Relaxed surfaces of Zr2BeAl3 (R-3m)

Miller indices refer to the conventional cell with roughly a = 5.2 Å, c = 12.3 Å. A slab's termination, or an adsorbate's site, needn't be the most stable one. Unless it was free, the lattice is the bulk crystal's, which may come from another functional.

A (10-11) slab (12 Al, 4 Be and 8 Zr atoms), relaxed in r2SCAN with the first 12 atoms held:
24
Lattice="5.1506 0 0 -2.473 4.5181 0 0 0 30.4923" pbc="T T F"
Zr -1.109 3.71 11.774
Al 1.441 2.198 12.308
Zr 3.992 0.687 12.842
Al 1.441 0.672 14.445
Be 0.205 2.931 14.445
Al 2.78 2.931 14.445
Zr 4.041 0.657 16.048
Al -1.032 3.664 16.582
Zr 1.519 2.153 17.116
Al -1.032 2.138 18.718
Be -2.268 4.397 18.718
Al 0.307 4.397 18.718
Zr 1.404 2.22 7.639
Al 3.919 0.73 7.824
Zr -1.131 3.723 8.684
Al 0.095 1.462 10.141
Be 2.672 1.469 10.127
Al 1.441 3.732 10.141
Zr 1.573 2.12 20.31
Al 4.151 0.593 20.853
Zr -0.952 3.617 21.541
Be 2.841 1.369 22.698
Al 0.308 1.355 22.969
Al 1.637 3.598 22.969

A (02-21) slab (30 Al, 10 Be and 20 Zr atoms), relaxed in r2SCAN:
60
Lattice="8.8619 0 0 3.1126 10.0322 0 0 0 26.1869" pbc="T T F"
Be 8.824 0.013 8.031
Al 6.624 0.698 8.446
Zr 5.961 3.702 8.404
Zr 7.509 8.621 8.403
Al 8.267 5.684 8.471
Al 2.186 0.689 8.574
Al 4.526 8.228 8.571
Al 2.998 3.245 8.676
Al 3.752 5.66 8.675
Zr 8.866 2.713 8.93
Zr 10.444 7.799 8.935
Be 4.421 1.382 9.761
Be 5.987 6.389 9.76
Zr 10.385 5.026 10.621
Zr 8.817 0.019 10.654
Al 6.647 2.061 10.807
Al 7.442 4.575 10.813
Al 8.211 7.069 10.803
Al 8.977 9.589 10.798
Al 2.224 2.051 10.851
Al 3.793 7.079 10.854
Zr 4.495 4.102 11.14
Zr 6.039 9.125 11.099
Be 8.868 2.754 11.934
Be 10.421 7.759 11.935
Zr 4.411 1.376 12.827
Zr 5.971 6.401 12.845
Al 1.437 0.929 13.093
Al 2.214 3.438 13.088
Al 6.653 3.436 13.1
Al 2.994 5.945 13.093
Al 3.773 8.452 13.099
Al 8.196 8.453 13.086
Zr 8.878 5.489 13.342
Zr 7.326 0.481 13.36
Be 4.428 4.131 14.252
Be 5.981 9.136 14.253
Zr 10.354 7.788 15.047
Zr 8.81 2.765 15.088
Al 2.194 4.811 15.333
Al 3.763 9.838 15.336
Al 5.872 2.301 15.389
Al 6.638 4.82 15.384
Al 7.407 7.315 15.374
Al 8.202 9.829 15.38
Zr 2.92 1.838 15.533
Zr 4.464 6.864 15.566
Be 7.315 0.476 16.426
Be 8.862 5.501 16.427
Zr 4.405 4.091 17.252
Zr 5.983 9.177 17.257
Al 2.235 6.23 17.512
Al 2.989 8.645 17.511
Al 0.689 1.168 17.613
Al 1.462 3.662 17.616
Al 5.113 1.159 17.741
Al 6.582 6.206 17.716
Zr 7.34 3.269 17.784
Zr 8.888 8.187 17.783
Be 2.913 1.844 18.155

A (11-23) slab (30 Al, 10 Be and 20 Zr atoms), relaxed in r2SCAN:
60
Lattice="9.0386 0 0 2.8185 9.9082 0 0 0 26.1055" pbc="T T F"
Al 3.704 5.641 7.659
Zr 8.207 4.121 8.386
Zr 9.572 9.165 8.392
Al 9.1 1.257 8.484
Al 10.429 6.242 8.489
Al 5.147 3.768 8.568
Al 6.497 8.864 8.642
Be 5.742 6.25 8.8
Zr 2.167 3.293 8.908
Zr 3.554 8.233 8.923
Be 4.456 1.184 8.962
Al 8.086 6.906 9.645
Al 6.725 1.935 9.686
Zr 2.189 0.575 10.598
Zr 3.572 5.529 10.638
Al 8.25 0.124 10.79
Be 8.943 2.598 10.776
Al 9.641 5.074 10.773
Al 5.832 7.582 10.847
Be 10.357 7.56 10.771
Al 4.426 2.64 10.851
Zr 6.664 4.625 11.035
Zr 8.095 9.55 11.087
Al 2.108 3.247 11.931
Al 3.528 8.21 11.944
Zr 6.661 1.887 12.783
Zr 8.066 6.833 12.774
Al 8.855 3.906 13.041
Be 5.761 8.861 13.047
Al 3.64 1.429 13.053
Be 4.337 3.906 13.058
Al 5.049 6.383 13.053
Al 10.282 8.861 13.065
Zr 0.619 0.972 13.322
Zr 2.032 5.934 13.331
Al 6.57 4.556 14.162
Al 7.99 9.52 14.175
Zr 2.003 3.216 15.019
Zr 3.434 8.142 15.071
Al 2.853 0.219 15.255
Be 7.375 0.261 15.329
Al 8.068 2.735 15.315
Al 4.266 5.185 15.259
Be 8.78 5.207 15.335
Al 9.496 7.693 15.333
Zr 5.09 2.283 15.507
Zr 6.526 7.238 15.467
Al 0.554 0.924 16.42
Al 2.012 5.861 16.461
Be 2.824 1.675 17.143
Zr 6.544 4.534 17.183
Zr 7.93 9.474 17.198
Be 4.356 6.516 17.305
Al 3.601 3.903 17.464
Al 4.951 8.999 17.538
Al 7.218 1.601 17.622
Al 8.708 6.525 17.616
Zr 9.564 3.602 17.713
Zr 10.93 8.646 17.72
Al 6.393 7.126 18.447

A (01-12) slab (24 Al, 8 Be and 16 Zr atoms), relaxed in r2SCAN with the first 22 atoms held:
48
Lattice="7.3561 0 0 0.1433 7.3547 0 0 0 29.7065" pbc="T T F"
Al 5.696 1.693 12.095
Be 3.893 3.531 12.095
Al 2.09 5.37 12.095
Be 0.287 7.209 12.095
Zr 2.938 0.755 13.014
Zr 6.688 4.432 13.014
Al 0.215 1.656 13.934
Al 2.09 3.495 13.934
Al 3.965 5.333 13.934
Al 5.84 7.172 13.934
Zr 4.848 2.558 14.853
Zr 1.241 6.235 14.853
Al 2.09 1.62 15.772
Be 0.287 3.458 15.772
Al 5.84 5.297 15.772
Be 4.036 7.136 15.772
Zr 6.688 0.681 16.691
Zr 3.081 4.359 16.691
Al 3.965 1.583 17.61
Al 5.84 3.422 17.61
Al 0.358 5.26 17.61
Al 2.233 7.099 17.61
Zr 4.794 2.612 7.702
Al 2.006 1.901 8.338
Al 5.56 5.386 8.338
Be 3.979 0.035 8.631
Be 7.387 3.377 8.631
Zr 6.58 0.791 9.323
Zr 2.95 4.493 9.329
Al 0.193 5.385 10.223
Al 2.111 7.267 10.223
Al 3.803 1.765 10.295
Al 5.661 3.587 10.295
Zr 1.101 2.622 11.171
Zr 4.856 6.305 11.171
Zr 1.233 2.484 18.533
Zr 4.992 6.17 18.533
Be 3.987 3.435 19.384
Al 2.231 5.226 19.431
Be 0.45 7.042 19.429
Al 5.865 1.521 19.476
Zr 3.093 0.634 20.36
Zr 6.805 4.275 20.36
Al 0.489 1.413 21.296
Al 2.144 3.401 21.309
Al 4.057 5.277 21.309
Al 6.077 6.894 21.296
Zr 1.363 6.111 22.033
